Relaxed structures: P42/m La2Pd2O5(111) on Pnma GeSe(100)

1 cell of La2Pd2O5(111) on 4 of GeSe(100), with [01-1] along [021]; the film is strained by +3.2% and −3.2% in the plane and −0.1% along its normal. The learned potential PET-MAD placed the film on the substrate, for up to three pairs of terminations. DFT then relaxed up to 6 Å on each side of the interface, with the rest of the substrate held and the rest of the film rigid, and the same atoms of each slab alone.

The interface (40 Ge, 28 La, 70 O, 28 Pd and 40 Se atoms), relaxed in r2SCAN+rVV10:
206
Lattice="7.5709 4.5711 0 -7.5709 4.5711 0 0 0 64.8" pbc="T T F"
Ge -0.952 2.819 6.841
Ge 2.833 2.819 6.841
Ge -0.952 7.391 6.841
Ge 2.833 7.391 6.841
Se -6.628 4.536 7.053
Se -2.842 4.536 7.053
Se 0.943 4.536 7.053
Se 4.729 4.536 7.053
Se -0.948 2.262 9.314
Se 2.837 2.262 9.314
Se -0.948 6.833 9.314
Se 2.837 6.833 9.314
Ge -6.627 5.123 9.53
Ge -2.841 5.123 9.53
Ge 0.944 5.123 9.53
Ge 4.729 5.123 9.53
Ge -4.732 4.04 12.358
Ge -0.946 4.04 12.358
Ge 2.839 4.04 12.358
Ge 6.625 4.04 12.358
Se -2.839 2.337 12.626
Se 0.946 2.337 12.626
Se -2.839 6.908 12.626
Se 0.946 6.908 12.626
Se -4.732 4.623 14.854
Se -0.946 4.623 14.854
Se 2.839 4.623 14.854
Se 6.625 4.623 14.854
Ge -2.839 1.754 15.122
Ge 0.946 1.754 15.122
Ge -2.839 6.325 15.122
Ge 0.946 6.325 15.122
Ge -0.946 2.817 17.81
Ge 2.839 2.817 17.81
Ge -0.946 7.388 17.81
Ge 2.839 7.388 17.81
Se -6.625 4.519 18.078
Se -2.839 4.519 18.078
Se 0.946 4.519 18.078
Se 4.732 4.519 18.078
Se -0.946 2.234 20.306
Se 2.839 2.234 20.306
Se -0.946 6.805 20.306
Se 2.839 6.805 20.306
Ge -6.625 5.103 20.574
Ge -2.839 5.103 20.574
Ge 0.946 5.103 20.574
Ge 4.732 5.103 20.574
Ge -4.732 4.04 23.262
Ge -0.946 4.04 23.262
Ge 2.839 4.04 23.262
Ge 6.625 4.04 23.262
Se -2.839 2.337 23.53
Se 0.946 2.337 23.53
Se -2.839 6.908 23.53
Se 0.946 6.908 23.53
Se -4.732 4.623 25.758
Se -0.946 4.623 25.758
Se 2.839 4.623 25.758
Se 6.625 4.623 25.758
Ge -2.839 1.754 26.026
Ge 0.946 1.754 26.026
Ge -2.839 6.325 26.026
Ge 0.946 6.325 26.026
Ge -0.996 7.318 28.635
Ge -4.807 2.945 28.677
Ge -0.887 3.123 28.652
Se -2.949 4.736 28.892
Ge 2.796 2.767 29.022
Se 1.109 4.732 28.959
Se 4.72 4.418 29.074
Se -6.801 4.501 29.072
Pd 6.442 4.882 30.954
Se -0.787 2.926 31.141
Se -1.018 6.689 31.245
Se 2.81 7.04 31.22
Ge -2.663 4.771 31.377
Se 2.618 1.743 31.465
Ge 0.967 5.138 31.452
Ge 4.605 5.723 32.192
Ge 0.508 0.342 32.735
O 3.815 4.444 33.126
Pd 2.396 3.044 33.458
O 1.06 8.068 33.6
O -2.656 2.226 33.659
O 1.178 1.516 34.105
La -4.226 4.144 34.204
La -0.612 3.271 34.478
O -1.999 5.138 34.698
O 1.716 4.298 35.003
La 0.263 6.536 35.231
La 4.115 5.128 35.39
O 2.694 7.016 35.635
O -1.613 7.932 35.561
Pd -3.01 6.527 35.849
O -0.918 1.53 36.089
Pd 1.123 1.123 36.206
O -4.469 5.185 36.374
O -0.269 4.259 36.767
Pd 1.687 3.768 36.955
O 3.716 3.365 37.056
Pd -1.666 2.891 37.39
O 0.431 7.036 37.484
La 6.391 4.19 37.849
O 4.524 6.063 37.85
La -4.917 3.146 37.904
O 1.073 0.677 38.202
O -2.544 4.277 38.597
La -4.1 6.344 38.883
O 1.562 3.415 38.975
La -0.278 5.324 38.986
O -1.863 7.038 39.299
Pd 0.161 2.037 39.446
O 2.296 6.088 39.725
Pd 4.329 5.726 39.862
O 6.319 5.252 40.076
O -4.651 4.269 40.351
Pd -2.661 3.796 40.566
O -0.628 3.427 40.703
Pd 1.514 7.478 40.985
O 3.531 2.478 41.129
La 1.949 4.191 41.443
O 0.108 6.103 41.452
La -1.806 7.741 41.541
O 4.202 5.235 41.831
O -6.962 4.282 42.204
La -0.961 1.773 42.49
O -2.87 3.415 42.583
La -4.71 5.324 42.594
O 1.276 2.467 42.907
Pd 3.3 6.608 43.053
O -2.136 6.088 43.333
Pd -0.103 5.726 43.47
O 1.887 5.252 43.684
O 6.059 4.269 43.959
Pd 0.478 8.367 44.174
O -5.06 3.427 44.311
Pd 4.654 2.907 44.593
O -0.901 2.478 44.737
La 1.333 3.17 45.149
La -2.483 4.191 45.051
O -4.324 6.103 45.06
O -0.23 5.235 45.438
O 3.748 4.282 45.812
La 2.178 6.344 46.098
La 6 5.324 46.202
O 0.269 7.986 46.191
O -3.156 2.467 46.515
Pd -1.132 6.608 46.661
O 1.003 1.517 46.941
Pd -4.535 5.726 47.078
O -2.545 5.252 47.292
O 1.627 4.269 47.567
Pd 3.617 3.796 47.782
O 5.65 3.427 47.919
Pd 0.222 2.907 48.201
O 2.238 7.049 48.345
O -1.185 1.532 48.668
La -6.915 4.191 48.659
La -3.099 3.17 48.757
O -4.662 5.235 49.047
O -0.684 4.282 49.42
La -2.254 6.344 49.706
O 3.408 3.415 49.799
La 1.568 5.324 49.81
O -0.017 7.038 50.123
Pd 2.007 2.037 50.27
O 4.142 6.088 50.549
Pd -1.396 1.155 50.686
O 0.594 0.681 50.9
O -2.805 4.269 51.175
Pd -0.815 3.796 51.39
O 1.218 3.427 51.527
Pd -4.21 2.907 51.809
O -2.194 7.049 51.953
La 3.795 4.191 52.267
O 1.954 6.103 52.276
La 0.04 7.741 52.365
O 6.048 5.235 52.654
O -5.095 4.284 53.017
La 0.888 1.785 53.325
O -1 3.429 53.388
La -2.84 5.328 53.412
O 3.12 2.475 53.711
Pd -2.403 2.065 53.84
O -0.244 6.113 54.177
Pd 1.781 5.726 54.302
O 3.761 5.307 54.483
O 0.397 8.885 54.834
Pd -5.208 3.767 54.998
O -3.149 3.439 55.135
Pd -1.043 7.564 55.402
O 0.935 2.486 55.549
O -2.441 6.179 55.761
La 3.2 3.167 55.956
La -0.638 4.216 56.004
O 1.705 5.211 56.274
O 5.588 4.367 56.565
La 4.283 6.338 56.815
O -5.393 3.315 56.953
La 0.498 0.826 57.063
O -1.248 2.444 57.351
Pd 0.649 6.651 57.376
O -4.79 6.214 57.612
Pd -2.791 5.873 57.737
O -0.865 5.559 58.008

The strained slab of P42/m La2Pd2O5(111) alone (28 La, 70 O and 28 Pd atoms), relaxed in r2SCAN+rVV10:
126
Lattice="7.5709 4.5711 0 -7.5709 4.5711 0 0 0 38.4" pbc="T T F"
O 4.37 4.034 6.832
Pd -1.27 8.217 7.105
O 0.749 7.883 7.226
O -2.782 2.509 7.481
Pd 2.911 2.864 7.458
La -4.554 4.095 7.751
O 1.401 1.613 7.855
La -0.738 3.169 8.006
O -2.022 5.166 8.22
O 1.84 4.3 8.531
La 4.171 5.307 8.857
La 0.345 6.335 8.877
O -1.581 7.906 9.051
O 2.599 7.028 9.27
Pd -2.981 6.508 9.401
O -0.881 1.512 9.686
Pd 1.188 1.169 9.812
O -4.419 5.186 9.97
O -0.217 4.228 10.328
Pd 1.764 3.78 10.513
O 3.793 3.383 10.628
Pd -1.629 2.892 10.976
O 0.413 7.048 11.107
La 6.39 4.204 11.417
O 4.541 6.09 11.428
La -4.923 3.171 11.505
O 1.08 0.668 11.802
O -2.514 4.286 12.174
O 1.587 3.423 12.549
La -4.076 6.352 12.456
La -0.254 5.332 12.56
O -1.838 7.046 12.873
Pd 0.185 2.045 13.019
O 2.32 6.096 13.299
Pd 4.354 5.734 13.436
O 6.343 5.26 13.65
O -4.626 4.277 13.925
Pd -2.636 3.804 14.14
O -0.604 3.435 14.277
Pd 1.539 7.486 14.559
O 3.556 2.486 14.703
La 1.974 4.199 15.017
O 0.132 6.111 15.026
La -1.782 7.749 15.115
O 4.226 5.243 15.404
O -6.937 4.29 15.778
La -0.937 1.781 16.064
O -2.845 3.423 16.157
La -4.686 5.332 16.168
O 1.301 2.475 16.481
Pd 3.324 6.616 16.627
O -2.111 6.096 16.907
Pd -0.078 5.734 17.044
O 1.911 5.26 17.258
O 6.084 4.277 17.533
Pd 0.503 8.375 17.748
O -5.036 3.435 17.885
Pd 4.678 2.915 18.167
O -0.876 2.486 18.311
La -2.458 4.199 18.625
O -4.3 6.111 18.634
La 1.357 3.178 18.723
O -0.206 5.243 19.012
O 3.773 4.29 19.386
La 2.202 6.352 19.672
La 6.024 5.332 19.776
O 0.294 7.994 19.765
O -3.131 2.475 20.089
Pd -1.108 6.616 20.235
O 1.028 1.525 20.515
Pd -4.51 5.734 20.652
O -2.521 5.26 20.866
O 1.652 4.277 21.141
Pd 3.642 3.804 21.356
O 5.674 3.435 21.493
Pd 0.246 2.915 21.775
O 2.263 7.057 21.919
O -1.161 1.54 22.242
La -6.89 4.199 22.233
La -3.075 3.178 22.331
O -4.638 5.243 22.62
O -0.659 4.29 22.994
La -2.23 6.352 23.28
O 3.433 3.423 23.373
La 1.592 5.332 23.384
O 0.008 7.047 23.697
Pd 2.031 2.045 23.843
O 4.167 6.096 24.123
Pd -1.371 1.163 24.26
O 0.618 0.689 24.474
O -2.78 4.277 24.749
Pd -0.79 3.804 24.964
O 1.242 3.435 25.101
Pd -4.186 2.915 25.383
O -2.169 7.057 25.527
La 3.82 4.199 25.841
O 1.978 6.111 25.85
La 0.064 7.749 25.939
O 6.072 5.243 26.228
O -5.071 4.292 26.591
La 0.912 1.793 26.899
O -0.976 3.438 26.962
La -2.815 5.336 26.986
O 3.145 2.483 27.285
Pd -2.378 2.073 27.414
O -0.22 6.121 27.751
Pd 1.805 5.734 27.875
O 3.786 5.315 28.057
O -7.15 4.322 28.407
Pd -5.184 3.775 28.572
O -3.124 3.447 28.709
Pd -1.019 7.572 28.976
O 0.959 2.494 29.123
O -2.417 6.187 29.334
La 3.224 3.175 29.529
La -0.614 4.224 29.578
O 1.729 5.219 29.848
O 5.612 4.375 30.139
La 4.308 6.346 30.389
O -5.368 3.323 30.527
La 0.522 0.834 30.637
O -1.224 2.452 30.925
Pd 0.673 6.659 30.95
O -4.766 6.222 31.186
Pd -2.767 5.881 31.311
O -0.841 5.567 31.582

The interface (40 Ge, 28 La, 70 O, 28 Pd and 40 Se atoms), relaxed in r2SCAN+rVV10:
206
Lattice="7.5709 4.5711 0 -7.5709 4.5711 0 0 0 67.2" pbc="T T F"
Ge -0.952 2.819 7.515
Ge 2.833 2.819 7.515
Ge -0.952 7.391 7.515
Ge 2.833 7.391 7.515
Se -6.628 4.536 7.727
Se -2.842 4.536 7.727
Se 0.943 4.536 7.727
Se 4.729 4.536 7.727
Se -0.948 2.262 9.988
Se 2.837 2.262 9.988
Se -0.948 6.833 9.988
Se 2.837 6.833 9.988
Ge -6.627 5.123 10.204
Ge -2.841 5.123 10.204
Ge 0.944 5.123 10.204
Ge 4.729 5.123 10.204
Ge -4.732 4.04 13.031
Ge -0.946 4.04 13.031
Ge 2.839 4.04 13.031
Ge 6.625 4.04 13.031
Se -2.839 2.337 13.299
Se 0.946 2.337 13.299
Se -2.839 6.908 13.299
Se 0.946 6.908 13.299
Se -4.732 4.623 15.527
Se -0.946 4.623 15.527
Se 2.839 4.623 15.527
Se 6.625 4.623 15.527
Ge -2.839 1.754 15.795
Ge 0.946 1.754 15.795
Ge -2.839 6.325 15.795
Ge 0.946 6.325 15.795
Ge -0.946 2.817 18.483
Ge 2.839 2.817 18.483
Ge -0.946 7.388 18.483
Ge 2.839 7.388 18.483
Se -6.625 4.519 18.751
Se -2.839 4.519 18.751
Se 0.946 4.519 18.751
Se 4.732 4.519 18.751
Se -0.946 2.234 20.98
Se 2.839 2.234 20.98
Se -0.946 6.805 20.98
Se 2.839 6.805 20.98
Ge -6.625 5.103 21.247
Ge -2.839 5.103 21.247
Ge 0.946 5.103 21.247
Ge 4.732 5.103 21.247
Ge -4.732 4.04 23.936
Ge -0.946 4.04 23.936
Ge 2.839 4.04 23.936
Ge 6.625 4.04 23.936
Se -2.839 2.337 24.203
Se 0.946 2.337 24.203
Se -2.839 6.908 24.203
Se 0.946 6.908 24.203
Se -4.732 4.623 26.432
Se -0.946 4.623 26.432
Se 2.839 4.623 26.432
Se 6.625 4.623 26.432
Ge -2.839 1.754 26.7
Ge 0.946 1.754 26.7
Ge -2.839 6.325 26.7
Ge 0.946 6.325 26.7
Ge 2.745 2.842 29.251
Ge -4.679 2.988 29.311
Ge -1.037 3.038 29.259
Se 4.77 4.421 29.593
Ge -0.807 7.261 29.596
Se -2.868 4.632 29.71
Se 0.909 4.654 29.696
Se -6.659 4.473 29.837
Se 2.604 2.374 31.677
Ge 4.702 5.466 31.727
Se -0.994 2.372 31.887
Se 2.803 6.899 31.908
Se -0.962 6.673 32.06
Ge 0.98 5.101 32.236
Ge 0.864 0.547 32.449
O 4.738 4.655 33.243
Ge -3.651 5.628 33.319
Pd -0.541 8.279 33.784
O -5.541 5.423 33.905
Pd 4.271 3.139 34.579
O -0.963 3.556 34.982
La -2.547 1.798 35.132
La 1.218 3.059 35.269
O 2.891 4.798 35.257
O -0.434 0.581 35.399
O -3.998 6.336 35.934
La -5.749 4.227 36.199
La -1.753 5.298 36.244
O -3.454 3.536 36.446
O 0.002 7.169 36.38
Pd 6.171 3.961 36.757
O 0.77 4.553 37.087
Pd 2.79 4.977 37.229
O 4.796 5.405 37.349
O 1.401 1.786 37.574
Pd 3.389 2.263 37.872
O -2.165 7.169 38.034
Pd -0.014 3.126 38.284
O -5.557 3.593 38.427
O -1.426 4.502 38.737
La -3.336 2.889 38.805
La 0.419 6.419 38.767
O 2.715 5.405 39.217
O -0.915 1.757 39.504
La 5.089 4.274 39.797
O 3.181 2.632 39.89
La -6.231 5.294 39.901
O -0.244 8.151 40.214
Pd 1.779 4.01 40.36
O -3.656 4.53 40.64
Pd -1.623 4.892 40.776
O 0.366 5.366 40.99
O 4.539 6.35 41.266
Pd -1.042 2.251 41.481
O 0.99 2.62 41.617
Pd -4.438 3.14 41.9
O 5.15 3.569 42.044
O -5.844 4.515 42.367
La -4.003 6.427 42.357
La -0.188 7.448 42.455
O -1.751 5.383 42.745
O 2.228 6.336 43.119
La 0.657 4.274 43.405
O -1.251 2.632 43.498
La 4.479 5.294 43.509
O 2.895 3.579 43.822
Pd -2.652 4.01 43.968
O 7.054 4.53 44.248
Pd -6.055 4.892 44.385
O -4.065 5.366 44.598
O 0.107 6.349 44.874
Pd 2.097 6.822 45.089
O -3.441 2.62 45.225
Pd -1.299 7.711 45.508
O 0.718 3.569 45.651
La -0.864 1.856 45.965
O 4.865 4.515 45.975
La 2.951 2.877 46.063
O -6.183 5.383 46.353
O -2.204 6.336 46.727
La -3.775 4.274 47.013
La 0.047 5.294 47.117
O 1.888 7.203 47.106
O -1.537 3.58 47.43
Pd 0.486 8.581 47.576
O 2.622 4.53 47.856
Pd 4.655 4.892 47.992
O -0.927 0.794 48.206
O -4.325 6.349 48.482
Pd -2.335 6.822 48.697
O -0.303 7.191 48.834
Pd 1.84 3.14 49.116
O -3.714 3.569 49.26
O 0.434 4.515 49.583
La 2.275 6.427 49.573
La -1.481 2.877 49.671
O 4.527 5.383 49.961
O 0.935 1.765 50.335
La 6.935 4.274 50.621
La -4.385 5.294 50.725
O -2.544 7.203 50.714
O 1.602 8.151 51.038
Pd 3.625 4.01 51.184
O -1.81 4.53 51.464
Pd 0.223 4.892 51.6
O 2.212 5.366 51.814
O -1.186 1.778 52.09
Pd 0.804 2.251 52.305
O 2.836 2.62 52.441
Pd -2.592 3.14 52.724
O -0.575 8.14 52.867
O -3.998 4.515 53.191
La -2.157 6.427 53.181
La 1.658 7.448 53.279
O 0.095 5.383 53.569
O 4.073 6.337 53.904
O 0.602 2.647 54.333
La 2.514 4.25 54.265
La 6.322 5.281 54.326
O 4.717 3.552 54.605
Pd -0.808 4.02 54.803
O -6.207 4.577 55.022
Pd -4.204 4.883 55.218
O -2.232 5.34 55.489
O 2.016 6.307 55.697
Pd -3.581 2.212 55.883
O -1.566 2.615 56.031
Pd 0.617 7.722 56.221
O 2.622 3.535 56.584
O 6.756 4.487 56.631
La 0.916 1.836 56.829
La -2.664 7.45 56.89
O -4.408 5.3 57.184
O -0.275 6.302 57.313
O -3.71 2.429 57.868
La -1.949 4.218 57.909
La 1.828 5.264 57.965
O 0.234 3.523 58.244
Pd -5.207 3.806 58.347
O -2.327 6.347 58.943
Pd -0.449 6.888 59.212
O 1.481 7.124 59.551

The strained slab of P42/m La2Pd2O5(111) alone (28 La, 70 O and 28 Pd atoms), relaxed in r2SCAN+rVV10:
126
Lattice="7.5709 4.5711 0 -7.5709 4.5711 0 0 0 40.32" pbc="T T F"
O 5.189 4.66 7.141
Pd -0.448 0.305 7.5
O -6.134 5.399 7.753
Pd 4.362 3.381 8.348
O -1.118 3.639 8.467
La -2.709 1.911 8.755
La 1.073 2.962 8.807
O 2.863 4.701 8.812
O -0.586 0.896 9.38
O -4.02 6.457 9.508
La -5.784 4.311 9.832
La -1.794 5.316 9.909
O -0.064 7.258 10.032
O -3.507 3.628 10.119
Pd 6.091 4.027 10.463
O 0.689 4.554 10.659
Pd 2.716 4.95 10.81
O 4.684 5.441 10.995
O 1.358 1.82 11.199
Pd 3.334 2.291 11.476
O -2.227 7.179 11.664
Pd -0.074 3.15 11.888
O -5.609 3.613 12.092
O -1.485 4.526 12.353
La 0.364 6.454 12.382
La -3.401 2.918 12.455
O 2.623 5.41 12.784
O -0.977 1.785 13.123
La 5.024 4.298 13.418
O 3.116 2.655 13.51
La -6.296 5.317 13.521
O -0.309 8.174 13.835
Pd 1.714 4.034 13.981
O -3.722 4.554 14.261
Pd -1.688 4.915 14.397
O 0.301 5.389 14.611
O 4.473 6.373 14.886
Pd -1.108 2.275 15.102
O 0.925 2.644 15.238
Pd -4.503 3.164 15.521
O 5.084 3.592 15.664
O -5.91 4.539 15.987
La -4.069 6.451 15.978
La -0.253 7.472 16.076
O -1.816 5.407 16.366
O 2.163 6.36 16.739
La 0.592 4.298 17.026
O -1.316 2.655 17.118
La 4.414 5.317 17.129
O 2.83 3.603 17.443
Pd -2.718 4.034 17.589
O 6.988 4.554 17.869
Pd -6.12 4.915 18.005
O -4.131 5.389 18.219
O 0.042 6.373 18.494
Pd 2.031 6.846 18.71
O -3.507 2.644 18.846
Pd -1.364 7.735 19.129
O 0.653 3.592 19.272
La -0.93 1.88 19.586
O 4.8 4.539 19.595
La 2.886 2.901 19.684
O 1.323 0.835 19.974
O -2.269 6.36 20.347
La -3.84 4.298 20.634
La -0.018 5.317 20.737
O 1.823 7.227 20.726
O -1.602 3.603 21.051
Pd 0.421 8.605 21.197
O 2.556 4.554 21.477
Pd 4.589 4.915 21.613
O -0.992 0.818 21.827
O -4.391 6.373 22.102
Pd -2.4 6.846 22.318
O -0.368 7.215 22.454
Pd 1.775 3.164 22.737
O -3.78 3.592 22.88
O 0.368 4.539 23.203
La 2.209 6.451 23.194
La -1.546 2.901 23.292
O 4.462 5.407 23.582
O 0.87 1.789 23.955
La 6.87 4.298 24.242
La -4.45 5.317 24.345
O -2.609 7.227 24.334
O 1.537 8.174 24.659
Pd 3.56 4.034 24.805
O -1.876 4.554 25.085
Pd 0.157 4.915 25.221
O 2.147 5.389 25.435
O -1.251 1.802 25.71
Pd 0.738 2.275 25.926
O 2.771 2.644 26.062
Pd -2.657 3.164 26.344
O -0.64 8.164 26.488
O -4.064 4.539 26.811
La -2.223 6.451 26.802
La 1.593 7.472 26.9
O 0.03 5.407 27.19
O 4.007 6.361 27.525
La 2.449 4.274 27.886
La 6.256 5.304 27.947
O 0.536 2.671 27.953
O 4.651 3.576 28.225
Pd -0.873 4.043 28.424
O -6.272 4.601 28.643
Pd -4.269 4.907 28.838
O -2.297 5.364 29.11
O 1.951 6.33 29.317
Pd -3.647 2.235 29.503
O -1.631 2.639 29.652
Pd 0.552 7.746 29.842
O 2.556 3.559 30.204
O 6.691 4.511 30.252
La 0.851 1.859 30.45
La -2.73 7.474 30.511
O -4.473 5.323 30.805
O -0.341 6.326 30.934
O -3.775 2.453 31.489
La -2.014 4.242 31.529
La 1.762 5.288 31.586
O 0.168 3.547 31.864
Pd -5.273 3.829 31.968
O -2.392 6.371 32.564
Pd -0.514 6.912 32.833
O 1.416 7.148 33.172

The interface (40 Ge, 28 La, 70 O, 28 Pd and 40 Se atoms), relaxed in r2SCAN+rVV10:
206
Lattice="7.5709 4.5711 0 -7.5709 4.5711 0 0 0 64.8" pbc="T T F"
Ge -0.952 2.819 6.608
Ge 2.833 2.819 6.608
Ge -0.952 7.391 6.608
Ge 2.833 7.391 6.608
Se -6.628 4.536 6.82
Se -2.842 4.536 6.82
Se 0.943 4.536 6.82
Se 4.729 4.536 6.82
Se -0.948 2.262 9.081
Se 2.837 2.262 9.081
Se -0.948 6.833 9.081
Se 2.837 6.833 9.081
Ge -6.627 5.123 9.297
Ge -2.841 5.123 9.297
Ge 0.944 5.123 9.297
Ge 4.729 5.123 9.297
Ge -4.732 4.04 12.125
Ge -0.946 4.04 12.125
Ge 2.839 4.04 12.125
Ge 6.625 4.04 12.125
Se -2.839 2.337 12.393
Se 0.946 2.337 12.393
Se -2.839 6.908 12.393
Se 0.946 6.908 12.393
Se -4.732 4.623 14.621
Se -0.946 4.623 14.621
Se 2.839 4.623 14.621
Se 6.625 4.623 14.621
Ge -2.839 1.754 14.889
Ge 0.946 1.754 14.889
Ge -2.839 6.325 14.889
Ge 0.946 6.325 14.889
Ge -0.946 2.817 17.577
Ge 2.839 2.817 17.577
Ge -0.946 7.388 17.577
Ge 2.839 7.388 17.577
Se -6.625 4.519 17.845
Se -2.839 4.519 17.845
Se 0.946 4.519 17.845
Se 4.732 4.519 17.845
Se -0.946 2.234 20.073
Se 2.839 2.234 20.073
Se -0.946 6.805 20.073
Se 2.839 6.805 20.073
Ge -6.625 5.103 20.341
Ge -2.839 5.103 20.341
Ge 0.946 5.103 20.341
Ge 4.732 5.103 20.341
Ge -4.732 4.04 23.029
Ge -0.946 4.04 23.029
Ge 2.839 4.04 23.029
Ge 6.625 4.04 23.029
Se -2.839 2.337 23.297
Se 0.946 2.337 23.297
Se -2.839 6.908 23.297
Se 0.946 6.908 23.297
Se -4.732 4.623 25.525
Se -0.946 4.623 25.525
Se 2.839 4.623 25.525
Se 6.625 4.623 25.525
Ge -2.839 1.754 25.793
Ge 0.946 1.754 25.793
Ge -2.839 6.325 25.793
Ge 0.946 6.325 25.793
Ge -0.969 3.058 28.423
Ge -4.617 2.967 28.461
Ge 2.714 3.003 28.496
Ge -0.935 7.418 28.49
Se 4.726 4.602 28.599
Se -6.602 4.599 28.721
Se -2.849 4.63 28.9
Se 0.914 4.666 28.881
Se -0.941 2.33 30.958
Ge 4.801 5.231 30.979
Ge 0.974 0.685 31.128
Se -1.071 6.995 31.088
Se 2.926 6.986 31.069
Se 2.692 2.504 31.175
Ge 0.848 5.687 31.903
Ge -3.084 6.008 32.557
O 4.867 2.959 33.499
O 1.177 6.629 33.559
La 3.308 4.882 33.778
La -0.452 8.719 33.804
O 5.447 5.591 34.11
Pd -0.267 5.346 34.188
O -5.61 4.86 34.48
Pd -3.55 4.599 34.583
O -1.63 4.105 34.912
O 2.723 3.075 35.246
O -0.837 6.839 35.504
Pd -2.884 7.149 35.466
Pd 1.281 1.713 35.722
O 3.264 5.857 35.841
O -0.144 0.355 36.197
La -2.034 2.017 36.195
La 1.701 7.587 36.221
O -3.677 4.047 36.606
O 0.393 3.11 36.971
La -1.183 5.141 37.303
La 2.635 4.162 37.422
O -3.088 6.79 37.44
O 1.052 5.869 37.691
Pd -4.532 5.438 37.84
O 5.193 4.954 38.094
Pd 7.225 4.582 38.237
O -5.946 4.086 38.446
O -1.716 3.117 38.737
Pd 0.268 2.652 38.955
O 2.301 2.283 39.092
Pd 4.444 6.334 39.374
O -1.111 5.906 39.517
La 4.878 3.047 39.831
O 3.037 4.959 39.841
La 1.123 6.597 39.929
O -0.44 8.663 40.219
O -4.032 3.138 40.593
La -5.603 5.2 40.879
O 0.06 2.272 40.972
La -1.781 4.181 40.983
O -3.365 5.895 41.296
Pd -1.342 0.893 41.442
O 0.793 4.945 41.722
Pd 2.826 4.583 41.858
O 4.816 4.109 42.072
O 1.417 7.696 42.348
Pd -4.163 2.652 42.563
O -2.131 2.283 42.699
Pd 0.012 6.334 42.982
O 2.028 1.335 43.125
La 0.446 3.047 43.439
O -1.395 4.959 43.449
La -3.309 6.597 43.537
O 2.699 4.092 43.827
O -0.893 7.709 44.2
La 5.107 5.2 44.487
La -6.213 4.181 44.59
O 3.199 6.843 44.58
O -0.226 1.324 44.904
Pd 1.797 5.464 45.05
O -3.639 4.945 45.33
Pd -1.606 4.583 45.466
O 0.384 4.109 45.68
O 4.556 3.125 45.956
Pd -1.025 7.223 46.171
O 1.008 6.855 46.307
Pd -4.42 6.334 46.59
O 5.167 5.906 46.733
La -3.986 3.047 47.047
La -0.17 2.026 47.145
O -5.827 4.959 47.057
O -1.733 4.092 47.435
O 2.246 3.138 47.809
La 0.675 5.2 48.095
La 4.497 4.181 48.199
O -1.233 6.843 48.188
O 2.913 5.895 48.512
Pd -2.635 5.464 48.658
O -0.5 0.373 48.938
Pd -6.037 4.583 49.074
O -4.048 4.109 49.288
O 0.125 3.125 49.564
Pd 2.114 2.652 49.779
O -3.424 6.854 49.915
Pd -1.281 1.763 50.198
O 0.735 5.906 50.341
O 4.883 4.959 50.664
La -0.847 7.618 50.655
La 2.969 6.597 50.753
O -6.165 4.092 51.043
O -2.186 3.138 51.417
La -3.757 5.2 51.703
O 1.906 2.272 51.796
La 0.065 4.181 51.806
O -1.519 5.895 52.12
Pd 0.504 0.893 52.266
O 2.639 4.945 52.546
Pd 4.672 4.583 52.682
O 6.662 4.109 52.896
O -4.255 3.152 53.169
Pd -2.294 2.665 53.395
O -0.274 2.28 53.523
Pd 1.912 6.378 53.772
O -3.685 5.947 53.942
La 2.305 3.089 54.232
O 0.492 5.019 54.238
La -1.433 6.64 54.332
O 4.557 4.122 54.66
O 1.057 7.784 54.928
La -0.656 0.637 55.435
O -2.493 2.325 55.429
La -4.351 4.286 55.481
O 1.56 1.412 55.749
Pd 3.67 5.516 55.915
O -1.716 4.914 56.121
Pd 0.306 4.615 56.255
O 2.271 4.113 56.453
O -0.931 7.645 56.662
Pd 0.989 7.193 56.89
O 2.981 6.932 57.129
Pd -2.387 6.446 57.271
O -0.581 1.486 57.61
La -2.046 3.181 57.796
O -3.948 5.318 57.775
La 1.586 2.252 57.853
O 0.045 4.089 58.169
